Relaxed surfaces of CaNbB4 (P6/mmm)

Miller indices refer to the conventional cell with roughly a = 3.1 Å, c = 7.4 Å. A slab's termination, or an adsorbate's site, needn't be the most stable one. Unless it was free, the lattice is the bulk crystal's, which may come from another functional.

A (0001) slab (16 B, 4 Ca and 4 Nb atoms), relaxed in r2SCAN:
24
Lattice="3.109 0 0 0 5.385 0 0 0 29.9993" pbc="T T F"
Ca 0 0 7.629
B 1.555 0.911 9.589
B 0 1.805 9.601
B 0 3.58 9.601
B 1.555 4.474 9.589
Nb 0 0 11.248
Nb 1.555 2.693 11.258
B 1.555 0.9 12.929
B 0 1.796 12.933
B 0 3.589 12.933
B 1.555 4.485 12.929
Ca 0 0 14.993
Ca 1.555 2.693 15.006
B 1.555 0.896 17.066
B 0 1.793 17.07
B 0 3.592 17.07
B 1.555 4.489 17.066
Nb 0 0 18.742
Nb 1.555 2.693 18.751
B 1.555 0.887 20.398
B 0 1.781 20.41
B 0 3.604 20.41
B 1.555 4.498 20.398
Ca 1.555 2.693 22.37

A (0001) slab (8 B, 2 Ca and 2 Nb atoms), relaxed in r2SCAN with the first 4 atoms held:
12
Lattice="3.109 0 0 -1.5545 2.6925 0 0 0 27.9309" pbc="T T F"
Nb 0 0 11.255
B 1.555 0.898 12.931
B 0 1.795 12.931
Ca 0 0 15
Ca 0 0 7.596
B 1.555 0.898 9.57
B 0 1.795 9.57
B 1.555 0.898 17.078
B 0 1.795 17.078
Nb 0 0 18.752
B 1.555 0.898 20.349
B 0 1.795 20.349
